Relaxed surfaces of HfTi2AlN (Cmcm)

Miller indices refer to the conventional cell with roughly a = 3.1 Å, b = 10.8 Å, c = 8.8 Å. A slab's termination, or an adsorbate's site, needn't be the most stable one. Unless it was free, the lattice is the bulk crystal's, which may come from another functional.

A (130) slab (10 Al, 10 Hf, 10 N and 20 Ti atoms), relaxed in r2SCAN:
50
Lattice="7.1423 0 0 0 8.7624 0 0 0 25.6951" pbc="T T F"
Al 1.919 6.572 7.504
Hf 4.782 6.572 7.915
Ti 7.092 4.661 8.04
Ti 7.092 8.482 8.04
N 5.1 0.017 8.053
N 5.1 4.364 8.053
Ti 3.093 0.252 8.487
Al 1.099 2.191 8.52
Hf 5.407 2.191 8.477
Ti 3.093 4.129 8.487
Al 7.083 6.572 9.891
Hf 2.76 6.572 10.213
Ti 5.112 4.676 10.253
Ti 5.112 8.468 10.253
N 3.037 0.009 10.512
N 3.037 4.372 10.512
Ti 0.981 0.306 10.722
Hf 3.391 2.191 10.73
Ti 0.981 4.075 10.722
Al 6.154 2.191 11.146
Al 5.025 6.572 12.243
Ti 3.039 4.655 12.559
Hf 0.692 6.572 12.583
Ti 3.039 8.489 12.559
N 0.996 0 12.848
N 0.996 4.381 12.848
Ti 6.096 0.273 13.136
Hf 1.3 2.191 13.112
Ti 6.096 4.108 13.136
Al 4.109 2.191 13.453
Al 2.981 6.572 14.55
Ti 1.011 4.687 14.973
Hf 5.744 6.572 14.965
Ti 1.011 8.457 14.973
N 6.098 4.39 15.183
N 6.098 8.753 15.183
Ti 4.022 0.294 15.443
Ti 4.022 4.087 15.443
Hf 6.374 2.191 15.482
Al 2.052 2.191 15.804
Ti 6.041 4.634 17.208
Al 0.893 6.572 17.175
Hf 3.728 6.572 17.218
Ti 6.041 8.51 17.208
N 4.034 4.398 17.642
N 4.034 8.745 17.642
Ti 2.043 0.28 17.656
Ti 2.043 4.101 17.656
Hf 4.352 2.191 17.78
Al 0.073 2.191 18.191

A (001) slab (4 Al, 4 Hf, 4 N and 8 Ti atoms), relaxed in r2SCAN with the first 10 atoms held:
20
Lattice="3.1233 0 0 1.5617 5.3911 0 0 0 30.613" pbc="T T F"
Ti 3.123 4.031 11.881
N 0 0 12.16
Ti 1.562 1.36 12.439
Al 3.123 2.63 14.351
Hf 1.562 4.973 14.351
Ti 1.562 1.36 16.262
N 0 0 16.541
Ti 3.123 4.031 16.82
Hf 3.123 0.418 18.732
Al 1.562 2.761 18.732
Ti 1.562 1.372 7.594
N 3.123 0.054 7.683
Ti 3.123 4.091 8.101
Hf 3.123 0.416 9.973
Al 1.562 2.779 9.964
Ti 3.123 4.041 20.636
N 3.123 0.003 20.917
Ti 1.562 1.386 21.204
Hf 1.562 5.02 23.029
Al 3.123 2.653 23.185

A (011) slab (8 Al, 8 Hf, 8 N and 16 Ti atoms), relaxed in r2SCAN:
40
Lattice="3.1233 0 0 0 13.8937 0 0 0 28.0731" pbc="T T F"
Hf 0 12.818 7.605
Ti 1.562 10.371 7.908
Ti 0 2.85 8.538
Al 1.562 7.629 8.832
N 1.562 4.153 8.875
Al 1.562 0.712 9.036
N 0 11.151 8.965
Ti 0 5.381 9.484
Ti 1.562 12.015 10.059
Hf 0 9.432 10.376
Hf 1.562 3.133 10.931
Ti 0 0.54 11.275
Ti 1.562 7.123 11.65
N 1.562 1.427 12.347
N 0 8.358 12.318
Al 0 11.787 12.335
Al 0 4.958 12.365
Ti 1.562 9.584 12.961
Ti 0 2.315 13.431
Hf 1.562 13.624 13.8
Hf 0 7.295 14.273
Ti 1.562 4.71 14.642
Ti 0 11.335 15.112
Al 1.562 2.067 15.708
N 0 5.598 15.727
Al 1.562 9.132 15.738
N 1.562 12.561 15.755
Ti 0 13.796 16.424
Ti 1.562 6.485 16.798
Hf 0 3.892 17.142
Hf 1.562 11.487 17.697
Ti 0 8.904 18.014
Ti 1.562 1.644 18.59
Al 0 6.313 19.037
N 1.562 9.767 19.108
N 0 2.872 19.198
Al 0 13.289 19.241
Ti 1.562 4.175 19.535
Ti 0 10.547 20.166
Hf 1.562 8.1 20.469

A (010) slab (6 Al, 6 Hf, 6 N and 12 Ti atoms), relaxed in r2SCAN:
30
Lattice="3.1233 0 0 0 8.7624 0 0 0 31.0416" pbc="T T F"
Al 0 6.572 7.421
Ti 1.562 4.752 8.817
Ti 1.562 8.391 8.817
Hf 0 2.191 9.728
N 0 0.004 10.111
N 0 4.377 10.111
Hf 0 6.572 10.575
Ti 1.562 0.305 11.502
Ti 1.562 4.076 11.502
Al 0 2.191 12.758
Al 1.562 6.572 12.903
Ti 0 4.663 14.16
Ti 0 8.48 14.16
Hf 1.562 2.191 15.103
N 1.562 0 15.521
N 1.562 4.381 15.521
Hf 1.562 6.572 15.939
Ti 0 0.282 16.882
Ti 0 4.099 16.882
Al 1.562 2.191 18.139
Al 0 6.572 18.284
Ti 1.562 4.686 19.54
Ti 1.562 8.458 19.54
Hf 0 2.191 20.467
N 0 4.386 20.931
N 0 8.758 20.931
Hf 0 6.572 21.314
Ti 1.562 0.371 22.225
Ti 1.562 4.01 22.225
Al 0 2.191 23.621
